Relaxed structures from a DFT study of an adlayer of cymene on Ru(10-11)

They can include metastable forms and reference structures, such as a clean host or a free molecule. Learned potentials proposed many of the starting structures, and made any amorphous part.

A slab (C20H28Ru96), relaxed in rev-vdW-DF2 with the first 48 atoms held:
144
Lattice="12.7002 0 0 -2.2867 12.4927 0 0 0 27.5" pbc="T T F"
Ru -0.196 1.928 6
Ru 6.154 1.928 6
Ru 1.54 4.01 6
Ru 7.89 4.01 6
Ru 3.275 6.092 6
Ru 9.625 6.092 6
Ru -1.339 8.174 6
Ru 5.011 8.174 6
Ru 0.396 10.256 6
Ru 6.746 10.256 6
Ru 2.132 12.338 6
Ru 8.482 12.338 6
Ru 2.401 1.528 6.343
Ru 8.751 1.528 6.343
Ru 4.136 3.61 6.343
Ru 10.486 3.61 6.343
Ru -0.478 5.692 6.343
Ru 5.872 5.692 6.343
Ru 1.257 7.774 6.343
Ru 7.607 7.774 6.343
Ru 2.993 9.856 6.343
Ru 9.343 9.856 6.343
Ru -1.622 11.938 6.343
Ru 4.728 11.938 6.343
Ru 4.419 1.61 8.058
Ru 10.769 1.61 8.058
Ru -0.196 3.692 8.058
Ru 6.154 3.692 8.058
Ru 1.54 5.774 8.058
Ru 7.89 5.774 8.058
Ru 3.275 7.856 8.058
Ru 9.625 7.856 8.058
Ru -1.339 9.939 8.058
Ru 5.011 9.939 8.058
Ru 0.396 12.021 8.058
Ru 6.746 12.021 8.058
Ru 0.665 1.21 8.401
Ru 7.015 1.21 8.401
Ru 2.401 3.292 8.401
Ru 8.751 3.292 8.401
Ru 4.136 5.374 8.401
Ru 10.486 5.374 8.401
Ru -0.478 7.456 8.401
Ru 5.872 7.456 8.401
Ru 1.257 9.539 8.401
Ru 7.607 9.539 8.401
Ru 2.993 11.621 8.401
Ru 9.343 11.621 8.401
Ru 9.004 1.311 10.104
Ru 10.753 3.387 10.14
Ru -0.204 5.463 10.137
Ru 1.52 7.551 10.124
Ru 7.883 7.554 10.149
Ru 3.268 9.633 10.149
Ru -1.358 11.709 10.145
Ru 4.985 11.729 10.099
Ru 2.68 1.297 10.152
Ru 4.423 3.376 10.186
Ru 6.138 5.461 10.16
Ru 9.616 9.63 10.154
Ru 5.273 0.891 10.47
Ru 11.603 0.874 10.491
Ru 0.658 2.983 10.475
Ru 7.009 2.987 10.47
Ru 2.393 5.063 10.489
Ru 8.737 5.072 10.487
Ru 4.118 7.139 10.486
Ru 10.483 7.147 10.484
Ru -0.497 9.229 10.483
Ru 5.882 9.253 10.501
Ru 1.236 11.31 10.487
Ru 7.594 11.313 10.515
Ru 0.961 0.949 12.106
Ru 7.308 0.954 12.107
Ru 2.708 2.972 12.15
Ru 9.061 3.024 12.134
Ru 10.817 5.109 12.148
Ru -0.18 7.201 12.137
Ru 6.185 7.209 12.118
Ru 1.572 9.281 12.141
Ru 3.328 11.37 12.131
Ru 4.459 5.143 12.184
Ru 7.892 9.274 12.189
Ru 9.654 11.396 12.187
Ru 3.536 0.5 12.426
Ru 11.61 2.667 12.405
Ru 7.079 4.758 12.421
Ru 8.755 6.767 12.414
Ru 4.128 8.912 12.422
Ru -0.433 10.98 12.418
Ru 9.891 0.604 12.524
Ru 5.33 2.637 12.518
Ru 0.663 4.724 12.523
Ru 2.38 6.852 12.463
Ru 10.522 8.861 12.452
Ru 5.862 10.983 12.571
C 3.122 2.785 14.243
C 1.911 3.623 14.221
C 3.321 5.66 14.215
C 9.066 9.959 14.211
C 4.528 4.824 14.302
C 7.689 9.534 14.345
C 9.473 11.353 14.341
C 4.464 3.36 14.422
C 1.972 5.074 14.393
C 8.393 12.342 14.433
H 4.057 8.991 14.547
H 9.828 9.203 14.529
C 7.003 11.929 14.506
H 1.022 3.126 14.629
C 6.615 10.518 14.551
H 2.976 1.782 14.675
H 3.465 6.655 14.66
H 0.36 7.456 14.691
H 5.399 5.298 14.773
H 7.536 8.532 14.761
H 10.941 0.785 14.943
H -1.144 10.97 14.869
H 8.605 0.127 15.005
H 0.638 0.183 15.019
H 5.477 8.037 15.15
C -1.984 11.635 15.156
H 5.388 1.62 15.358
H 6.391 3.091 15.404
C 4.804 8.879 15.376
C 5.359 2.715 15.469
H 0.132 5.107 15.475
C 1.119 5.599 15.565
C 0.878 7.105 15.602
C 5.549 10.189 15.605
H 4.806 11.007 15.574
H 1.816 7.678 15.688
H 10.518 11.469 16.233
H 4.201 8.609 16.259
H 4.972 2.944 16.482
H 0.249 7.362 16.469
H 1.909 4.044 16.906
C 1.767 5.135 16.884
H 2.754 5.608 17.017
C 6.207 10.188 16.998
H 6.93 9.362 17.089
H 6.745 11.13 17.183
H 1.139 5.417 17.742
H 5.45 10.065 17.787

A slab (C30H42Ru96), relaxed in rev-vdW-DF2 with the first 48 atoms held:
168
Lattice="12.7002 0 0 -2.2867 12.4927 0 0 0 27.5" pbc="T T F"
Ru -0.196 1.928 6
Ru 6.154 1.928 6
Ru 1.54 4.01 6
Ru 7.89 4.01 6
Ru 3.275 6.092 6
Ru 9.625 6.092 6
Ru -1.339 8.174 6
Ru 5.011 8.174 6
Ru 0.396 10.256 6
Ru 6.746 10.256 6
Ru 2.132 12.338 6
Ru 8.482 12.338 6
Ru 2.401 1.528 6.343
Ru 8.751 1.528 6.343
Ru 4.136 3.61 6.343
Ru 10.486 3.61 6.343
Ru -0.478 5.692 6.343
Ru 5.872 5.692 6.343
Ru 1.257 7.774 6.343
Ru 7.607 7.774 6.343
Ru 2.993 9.856 6.343
Ru 9.343 9.856 6.343
Ru -1.622 11.938 6.343
Ru 4.728 11.938 6.343
Ru 4.419 1.61 8.058
Ru 10.769 1.61 8.058
Ru -0.196 3.692 8.058
Ru 6.154 3.692 8.058
Ru 1.54 5.774 8.058
Ru 7.89 5.774 8.058
Ru 3.275 7.856 8.058
Ru 9.625 7.856 8.058
Ru -1.339 9.939 8.058
Ru 5.011 9.939 8.058
Ru 0.396 12.021 8.058
Ru 6.746 12.021 8.058
Ru 0.665 1.21 8.401
Ru 7.015 1.21 8.401
Ru 2.401 3.292 8.401
Ru 8.751 3.292 8.401
Ru 4.136 5.374 8.401
Ru 10.486 5.374 8.401
Ru -0.478 7.456 8.401
Ru 5.872 7.456 8.401
Ru 1.257 9.539 8.401
Ru 7.607 9.539 8.401
Ru 2.993 11.621 8.401
Ru 9.343 11.621 8.401
Ru 2.675 1.298 10.137
Ru 9.017 1.306 10.137
Ru 4.387 3.381 10.129
Ru 10.771 3.383 10.142
Ru -0.202 5.464 10.132
Ru 6.139 5.453 10.136
Ru 1.532 7.555 10.146
Ru 3.27 9.637 10.123
Ru 9.615 9.623 10.141
Ru -1.344 11.721 10.147
Ru 7.891 7.538 10.175
Ru 4.984 11.716 10.161
Ru 5.267 0.899 10.52
Ru 11.608 0.911 10.475
Ru 0.662 2.985 10.48
Ru 7.014 2.963 10.491
Ru 8.758 5.048 10.487
Ru 2.385 5.065 10.469
Ru 10.492 7.125 10.483
Ru 4.14 7.16 10.472
Ru -0.495 9.228 10.486
Ru 5.858 9.238 10.486
Ru 1.278 11.301 10.481
Ru 7.585 11.302 10.48
Ru 0.967 0.945 12.119
Ru 9.051 3.032 12.146
Ru 2.686 3.051 12.114
Ru 4.411 5.099 12.105
Ru 10.805 5.136 12.145
Ru -0.149 7.229 12.126
Ru 6.138 7.155 12.12
Ru 1.599 9.273 12.135
Ru 9.656 11.393 12.109
Ru 7.276 0.982 12.204
Ru 7.977 9.278 12.195
Ru 3.294 11.4 12.214
Ru 9.872 0.547 12.393
Ru 6.985 4.689 12.397
Ru 2.414 6.843 12.397
Ru 10.549 8.922 12.419
Ru -0.489 10.972 12.404
Ru 3.505 0.542 12.517
Ru 5.247 2.675 12.534
Ru 0.74 4.773 12.545
Ru 8.743 6.771 12.479
Ru 5.923 10.982 12.462
Ru 11.655 2.543 12.586
Ru 4.179 8.885 12.566
C 6.338 7.09 14.238
C 7.078 9.858 14.244
C 6.624 0.965 14.33
C 10.526 3.609 14.331
C 11.018 4.981 14.282
C 7.769 7.431 14.327
C 8.129 8.85 14.326
C 5.651 9.498 14.348
C 3.537 12.217 14.301
C 5.271 8.091 14.421
H 9.442 3.486 14.48
C -0.254 5.215 14.543
H 3.304 6.046 14.513
H -0.521 11.201 14.531
C 3.724 1.023 14.626
C 5.937 2.234 14.593
C 4.506 2.257 14.613
C 0.064 2.728 14.577
C 0.621 4.08 14.615
C 2.106 12.25 14.568
C 11.358 2.503 14.721
H 7.542 3.705 14.715
H 10.337 5.747 14.68
H 6.102 6.105 14.652
H 10.27 8.579 14.659
H 1.854 10.133 14.742
H 7.355 10.835 14.658
H 7.601 0.862 14.825
H 9.946 0.894 14.8
H 0.747 1.913 14.831
H -0.467 7.355 14.802
H 4.043 11.368 14.755
H 9.968 12.363 14.856
H 4.021 3.147 15.028
H 8.358 6.793 15.017
C 9.415 9.189 15.044
H 5.092 10.137 15.038
H 9.68 10.246 14.953
H 2.744 1.069 15.109
H 1.602 4.203 15.087
H 1.14 6.744 15.228
C 6.681 3.333 15.306
C 0.072 6.504 15.258
C 1.548 11.034 15.312
H 3.376 8.459 15.382
C 10.748 1.324 15.457
H 6.019 4.183 15.512
C 3.706 6.342 15.508
C 4.233 7.772 15.518
C 0.034 10.999 15.478
C 11.754 0.227 15.773
H 4.495 5.618 15.764
H -0.292 10.014 15.844
H 9.338 8.93 16.12
H -0.315 11.762 16.194
H 7.073 2.97 16.276
H 2.908 6.223 16.256
H -0.247 6.432 16.317
H 8.963 11.868 16.253
H 12.523 0.592 16.474
H 9.326 2.582 16.57
H 3.279 10.897 16.68
C 2.183 10.961 16.717
C 10.078 1.803 16.756
C 4.867 8.052 16.896
H 5.208 9.092 16.994
H 5.737 7.394 17.055
H 9.583 0.962 17.266
H 1.811 10.076 17.256
H 1.916 11.855 17.304
H 10.836 2.22 17.44
H 4.141 7.856 17.701

A slab (C30H42Ru96), relaxed in rev-vdW-DF2 with the first 48 atoms held:
168
Lattice="12.7002 0 0 -2.2867 12.4927 0 0 0 27.5" pbc="T T F"
Ru -0.196 1.928 6
Ru 6.154 1.928 6
Ru 1.54 4.01 6
Ru 7.89 4.01 6
Ru 3.275 6.092 6
Ru 9.625 6.092 6
Ru -1.339 8.174 6
Ru 5.011 8.174 6
Ru 0.396 10.256 6
Ru 6.746 10.256 6
Ru 2.132 12.338 6
Ru 8.482 12.338 6
Ru 2.401 1.528 6.343
Ru 8.751 1.528 6.343
Ru 4.136 3.61 6.343
Ru 10.486 3.61 6.343
Ru -0.478 5.692 6.343
Ru 5.872 5.692 6.343
Ru 1.257 7.774 6.343
Ru 7.607 7.774 6.343
Ru 2.993 9.856 6.343
Ru 9.343 9.856 6.343
Ru -1.622 11.938 6.343
Ru 4.728 11.938 6.343
Ru 4.419 1.61 8.058
Ru 10.769 1.61 8.058
Ru -0.196 3.692 8.058
Ru 6.154 3.692 8.058
Ru 1.54 5.774 8.058
Ru 7.89 5.774 8.058
Ru 3.275 7.856 8.058
Ru 9.625 7.856 8.058
Ru -1.339 9.939 8.058
Ru 5.011 9.939 8.058
Ru 0.396 12.021 8.058
Ru 6.746 12.021 8.058
Ru 0.665 1.21 8.401
Ru 7.015 1.21 8.401
Ru 2.401 3.292 8.401
Ru 8.751 3.292 8.401
Ru 4.136 5.374 8.401
Ru 10.486 5.374 8.401
Ru -0.478 7.456 8.401
Ru 5.872 7.456 8.401
Ru 1.257 9.539 8.401
Ru 7.607 9.539 8.401
Ru 2.993 11.621 8.401
Ru 9.343 11.621 8.401
Ru 9.011 1.319 10.139
Ru 4.405 3.384 10.134
Ru -0.213 5.467 10.142
Ru 6.15 5.473 10.145
Ru 1.524 7.55 10.144
Ru 7.882 7.53 10.126
Ru 9.613 9.621 10.141
Ru -1.343 11.721 10.149
Ru 2.666 1.3 10.172
Ru 10.752 3.393 10.151
Ru 3.287 9.624 10.17
Ru 5.007 11.692 10.156
Ru 5.269 0.875 10.491
Ru 11.632 0.901 10.475
Ru 0.643 2.986 10.499
Ru 6.994 2.989 10.483
Ru 2.389 5.054 10.472
Ru 8.735 5.054 10.479
Ru 4.136 7.147 10.486
Ru 10.484 7.147 10.472
Ru -0.485 9.239 10.476
Ru 5.88 9.209 10.475
Ru 1.285 11.313 10.5
Ru 7.588 11.319 10.468
Ru 7.308 0.987 12.119
Ru 4.433 5.124 12.118
Ru 10.782 5.151 12.139
Ru -0.172 7.209 12.139
Ru 6.18 7.182 12.134
Ru 1.544 9.27 12.126
Ru 7.94 9.297 12.114
Ru 9.618 11.354 12.114
Ru 0.989 0.929 12.237
Ru 2.69 3.034 12.19
Ru 9.049 3.031 12.163
Ru 3.325 11.337 12.243
Ru 3.584 0.557 12.418
Ru 9.895 0.592 12.382
Ru 5.276 2.66 12.393
Ru 2.374 6.816 12.398
Ru 10.492 8.924 12.398
Ru -0.484 10.939 12.419
Ru 11.619 2.622 12.474
Ru 0.663 4.755 12.512
Ru 6.012 11.013 12.538
Ru 6.997 4.704 12.621
Ru 8.781 6.852 12.576
Ru 4.137 8.785 12.572
C 9.533 5.424 14.145
C 8.578 4.297 14.192
H 10.613 5.149 14.234
C 2.352 2.462 14.253
C 1.819 3.818 14.328
C 1.456 1.294 14.358
C 0.024 1.578 14.354
H 9.029 3.291 14.364
C 3.163 10.78 14.392
C 4.13 11.835 14.403
C -0.499 2.922 14.529
H -0.46 10.736 14.497
H 6.073 0.354 14.645
C 0.411 4.073 14.589
C 6.793 5.859 14.611
C 7.752 6.968 14.599
C 4.981 9.106 14.591
C 3.573 9.387 14.623
C 5.964 10.18 14.575
C 5.55 11.553 14.595
H 12.074 0.768 14.694
H 3.322 2.329 14.743
C 7.25 4.503 14.734
H 2.512 4.571 14.705
H 3.285 6.609 14.75
C 9.161 6.722 14.669
H 2.137 11.031 14.674
H 8.518 1.094 14.927
H 5.775 6.087 14.931
H 11.119 7.604 14.928
H 7.397 7.946 14.927
H 5.313 8.155 15.009
H 1.646 8.531 15.012
H 6.966 9.96 14.957
H 6.593 2.505 15.066
H 11.278 3.001 15.12
H 4.574 4.056 15.076
H 3.073 0.182 15.199
H -1.986 11.347 15.217
H 7.471 12.333 15.207
C 8.686 0.077 15.317
H 0.496 6.119 15.338
H 9.751 8.694 15.294
C -0.892 11.356 15.327
C 1.98 0.268 15.381
C 10.109 7.654 15.368
C 2.639 8.559 15.506
C 6.592 3.463 15.624
C 0.1 5.136 15.626
C 3.113 7.125 15.718
H 11.719 5.24 15.789
C 5.152 3.819 15.983
H -0.632 10.79 16.238
H 2.376 6.551 16.294
H 4.059 7.099 16.283
H 8.447 0.08 16.398
H 10.188 7.398 16.442
H 4.665 2.979 16.503
H 0.543 4.848 16.599
H 8.46 2.978 16.678
H 5.115 4.691 16.656
C 1.793 0.856 16.794
H 2.083 10.265 16.786
H 2.19 1.88 16.861
C 7.427 3.283 16.903
C 2.481 9.243 16.877
H 0.723 0.893 17.055
H 3.455 9.306 17.39
H 2.306 0.237 17.547
H 7.467 4.228 17.469
H 1.795 8.666 17.517
H 6.978 2.514 17.552

A slab (C30H42Ru96), relaxed in rev-vdW-DF2 with the first 48 atoms held:
168
Lattice="12.7002 0 0 -2.2867 12.4927 0 0 0 27.5" pbc="T T F"
Ru -0.196 1.928 6
Ru 6.154 1.928 6
Ru 1.54 4.01 6
Ru 7.89 4.01 6
Ru 3.275 6.092 6
Ru 9.625 6.092 6
Ru -1.339 8.174 6
Ru 5.011 8.174 6
Ru 0.396 10.256 6
Ru 6.746 10.256 6
Ru 2.132 12.338 6
Ru 8.482 12.338 6
Ru 2.401 1.528 6.343
Ru 8.751 1.528 6.343
Ru 4.136 3.61 6.343
Ru 10.486 3.61 6.343
Ru -0.478 5.692 6.343
Ru 5.872 5.692 6.343
Ru 1.257 7.774 6.343
Ru 7.607 7.774 6.343
Ru 2.993 9.856 6.343
Ru 9.343 9.856 6.343
Ru -1.622 11.938 6.343
Ru 4.728 11.938 6.343
Ru 4.419 1.61 8.058
Ru 10.769 1.61 8.058
Ru -0.196 3.692 8.058
Ru 6.154 3.692 8.058
Ru 1.54 5.774 8.058
Ru 7.89 5.774 8.058
Ru 3.275 7.856 8.058
Ru 9.625 7.856 8.058
Ru -1.339 9.939 8.058
Ru 5.011 9.939 8.058
Ru 0.396 12.021 8.058
Ru 6.746 12.021 8.058
Ru 0.665 1.21 8.401
Ru 7.015 1.21 8.401
Ru 2.401 3.292 8.401
Ru 8.751 3.292 8.401
Ru 4.136 5.374 8.401
Ru 10.486 5.374 8.401
Ru -0.478 7.456 8.401
Ru 5.872 7.456 8.401
Ru 1.257 9.539 8.401
Ru 7.607 9.539 8.401
Ru 2.993 11.621 8.401
Ru 9.343 11.621 8.401
Ru 2.661 1.304 10.113
Ru 9.029 1.31 10.145
Ru 4.396 3.385 10.142
Ru 1.521 7.555 10.123
Ru 3.265 9.642 10.137
Ru 9.606 9.631 10.145
Ru -1.367 11.732 10.104
Ru 4.988 11.71 10.136
Ru 10.772 3.382 10.151
Ru -0.206 5.452 10.154
Ru 6.148 5.479 10.152
Ru 7.903 7.527 10.175
Ru 5.271 0.882 10.49
Ru 11.618 0.899 10.473
Ru 0.66 2.975 10.463
Ru 7.002 2.996 10.492
Ru 8.75 5.044 10.504
Ru 2.386 5.076 10.468
Ru 4.147 7.149 10.484
Ru 10.486 7.107 10.507
Ru -0.479 9.244 10.497
Ru 5.863 9.206 10.493
Ru 1.241 11.32 10.499
Ru 7.578 11.309 10.476
Ru 0.978 0.926 12.099
Ru 7.335 0.978 12.119
Ru 2.713 3.007 12.105
Ru 9.032 3.009 12.136
Ru 4.412 5.11 12.121
Ru -0.174 7.221 12.119
Ru 1.52 9.287 12.144
Ru 7.921 9.312 12.128
Ru 9.675 11.356 12.122
Ru 10.865 5.106 12.209
Ru 6.167 7.218 12.216
Ru 3.325 11.416 12.191
Ru 9.875 0.548 12.4
Ru 5.256 2.644 12.399
Ru 2.4 6.815 12.375
Ru 4.13 8.893 12.418
Ru 10.485 8.922 12.407
Ru 5.912 11.01 12.413
Ru 3.552 0.585 12.546
Ru 0.794 4.743 12.529
Ru 11.639 2.529 12.568
Ru 6.984 4.656 12.559
Ru 8.853 6.833 12.568
Ru -0.483 10.964 12.576
C 2.849 9.969 14.097
C 5.758 6.856 14.322
C 6.82 7.818 14.321
C 1.484 9.518 14.275
C 3.251 11.348 14.346
C 0.224 2.388 14.401
C 1.004 3.634 14.443
C 11.574 4.901 14.37
H 3.619 9.198 14.398
C 10.85 3.643 14.45
H 6.569 8.861 14.547
C 0.407 10.484 14.513
C 0.772 11.9 14.525
C 2.157 12.319 14.455
H 0.781 1.46 14.591
H 5.445 2.741 14.626
H 9.773 3.675 14.647
C 0.322 4.889 14.607
C 6.01 5.439 14.578
C 8.439 5.987 14.642
H 4.748 7.206 14.558
C 8.19 7.396 14.585
H 5.382 11.096 14.611
H 7.169 1.111 14.659
C 11.521 2.398 14.712
H 3.957 4.848 14.713
C 7.368 5.011 14.69
H 11.08 5.81 14.722
H 1.363 8.533 14.731
H 9.676 12.136 14.671
H 2.031 3.556 14.82
H 4.686 0.766 14.95
H 9.867 1.062 14.893
H 9.096 9.334 14.963
H 2.379 0.065 15.074
H 9.371 5.678 15.112
H 7.582 4.052 15.172
C 4.515 11.512 15.201
C 4.879 4.732 15.323
H 1.975 6.135 15.268
H 0.374 6.927 15.293
H -0.93 8.994 15.287
C 9.052 8.323 15.403
C 10.791 1.304 15.471
C 0.901 5.978 15.47
H 10.076 7.934 15.482
C -0.631 10.027 15.512
H -1.531 10.653 15.503
C 11.598 0.023 15.643
C 7.134 0.46 15.554
C 5.117 3.253 15.558
H 4.202 2.757 15.918
H 8.116 0.509 16.041
H 8.687 11.727 16.093
H 12.463 0.188 16.306
H 6.394 0.866 16.261
H 5.912 3.091 16.303
H 4.337 9.608 16.312
H 8.645 8.41 16.429
H 0.788 5.725 16.542
H -0.206 10.045 16.536
C 4.427 10.689 16.5
H 4.358 6.477 16.572
C 4.642 5.42 16.682
C 10.367 1.842 16.85
H 9.683 2.7 16.767
H 5.327 10.848 17.113
H 3.551 11.004 17.09
H 3.836 4.909 17.232
H 5.557 5.377 17.296
H 9.863 1.058 17.437
H 11.254 2.17 17.416

A slab (C30H42Ru96), relaxed in rev-vdW-DF2 with the first 48 atoms held:
168
Lattice="12.7002 0 0 -2.2867 12.4927 0 0 0 27.5" pbc="T T F"
Ru -0.196 1.928 6
Ru 6.154 1.928 6
Ru 1.54 4.01 6
Ru 7.89 4.01 6
Ru 3.275 6.092 6
Ru 9.625 6.092 6
Ru -1.339 8.174 6
Ru 5.011 8.174 6
Ru 0.396 10.256 6
Ru 6.746 10.256 6
Ru 2.132 12.338 6
Ru 8.482 12.338 6
Ru 2.401 1.528 6.343
Ru 8.751 1.528 6.343
Ru 4.136 3.61 6.343
Ru 10.486 3.61 6.343
Ru -0.478 5.692 6.343
Ru 5.872 5.692 6.343
Ru 1.257 7.774 6.343
Ru 7.607 7.774 6.343
Ru 2.993 9.856 6.343
Ru 9.343 9.856 6.343
Ru -1.622 11.938 6.343
Ru 4.728 11.938 6.343
Ru 4.419 1.61 8.058
Ru 10.769 1.61 8.058
Ru -0.196 3.692 8.058
Ru 6.154 3.692 8.058
Ru 1.54 5.774 8.058
Ru 7.89 5.774 8.058
Ru 3.275 7.856 8.058
Ru 9.625 7.856 8.058
Ru -1.339 9.939 8.058
Ru 5.011 9.939 8.058
Ru 0.396 12.021 8.058
Ru 6.746 12.021 8.058
Ru 0.665 1.21 8.401
Ru 7.015 1.21 8.401
Ru 2.401 3.292 8.401
Ru 8.751 3.292 8.401
Ru 4.136 5.374 8.401
Ru 10.486 5.374 8.401
Ru -0.478 7.456 8.401
Ru 5.872 7.456 8.401
Ru 1.257 9.539 8.401
Ru 7.607 9.539 8.401
Ru 2.993 11.621 8.401
Ru 9.343 11.621 8.401
Ru 2.69 1.298 10.147
Ru 9.006 1.312 10.147
Ru 4.393 3.374 10.14
Ru -0.203 5.459 10.144
Ru 6.136 5.467 10.127
Ru 1.53 7.551 10.147
Ru 7.884 7.553 10.148
Ru 3.247 9.647 10.106
Ru 9.608 9.629 10.135
Ru -1.338 11.72 10.144
Ru 4.983 11.72 10.132
Ru 10.775 3.373 10.152
Ru 5.265 0.899 10.483
Ru 11.613 0.913 10.477
Ru 0.682 2.983 10.497
Ru 6.987 2.988 10.485
Ru 2.392 5.053 10.494
Ru 8.757 5.051 10.487
Ru 10.481 7.116 10.489
Ru 4.146 7.171 10.498
Ru -0.507 9.226 10.478
Ru 5.852 9.236 10.497
Ru 1.251 11.301 10.478
Ru 7.597 11.298 10.48
Ru 0.971 0.932 12.125
Ru 7.337 0.948 12.144
Ru 9.029 3.031 12.144
Ru 4.438 5.127 12.121
Ru 10.791 5.132 12.149
Ru -0.156 7.225 12.127
Ru 1.586 9.271 12.129
Ru 3.301 11.332 12.131
Ru 9.662 11.387 12.11
Ru 2.725 3.031 12.153
Ru 6.162 7.192 12.174
Ru 7.944 9.316 12.169
Ru 9.876 0.548 12.396
Ru 6.995 4.726 12.382
Ru 2.402 6.834 12.41
Ru 8.764 6.792 12.423
Ru 10.534 8.917 12.409
Ru -0.499 10.966 12.403
Ru 5.887 10.982 12.503
Ru 3.537 0.496 12.619
Ru 11.65 2.517 12.585
Ru 5.306 2.668 12.578
Ru 0.733 4.761 12.558
Ru 4.137 8.859 12.58
C 5.173 0.085 14.14
C 6.034 1.283 14.21
C 7.379 7.752 14.181
H 3.418 11.595 14.218
C 10.332 3.767 14.266
C 10.872 5.115 14.279
C 5.98 7.435 14.334
C 7.878 9.118 14.304
H 7.108 1.108 14.435
H 9.237 3.685 14.395
C 6.869 10.172 14.383
C -0.404 5.317 14.544
H 8.075 6.942 14.52
C 5.453 9.866 14.475
C 4.027 2.592 14.588
C -0.152 2.832 14.631
H 10.205 5.91 14.635
C 4.973 8.476 14.56
C 3.849 0.087 14.71
C 3.221 1.372 14.663
C 5.462 2.526 14.689
C 11.13 2.637 14.675
C 0.442 4.167 14.651
H 5.755 6.439 14.716
H 9.944 8.594 14.744
H 9.658 1.084 14.775
H 3.16 6.373 14.761
H -0.591 7.466 14.764
H 7.205 11.107 14.837
H -0.949 11.333 14.771
H 3.549 3.53 14.89
H 1.43 10.479 14.936
H 9.655 12.486 14.93
H 2.199 1.471 15.026
H 0.471 2.011 14.982
H 9.545 10.312 15.016
H 4.855 10.589 15.038
H 7.26 3.648 15.102
C 9.153 9.293 15.098
H 1.408 4.282 15.156
C -0.061 6.615 15.232
H 1.008 6.841 15.197
C 10.459 1.504 15.438
C 6.24 3.52 15.5
H 5.744 4.5 15.491
H 3.077 8.848 15.506
C 1.11 11.373 15.51
C 3.958 8.204 15.685
C -0.393 11.286 15.73
C 11.418 0.385 15.818
C 3.49 6.752 15.752
H 4.294 6.088 16.108
H 8.986 9.064 16.171
H -0.658 10.337 16.223
H -0.383 6.563 16.292
H 8.586 12.05 16.297
H -0.753 12.111 16.366
H 12.166 0.743 16.543
H 9.037 2.83 16.476
H 2.656 6.65 16.462
H 6.319 3.19 16.553
C 9.773 2.047 16.704
H 2.942 11.407 16.722
C 1.85 11.374 16.859
C 4.575 8.582 17.046
H 4.859 9.643 17.093
H 9.255 1.235 17.237
H 5.481 7.981 17.233
H 10.525 2.477 17.386
H 1.605 10.468 17.435
H 1.558 12.251 17.46
H 3.863 8.386 17.863
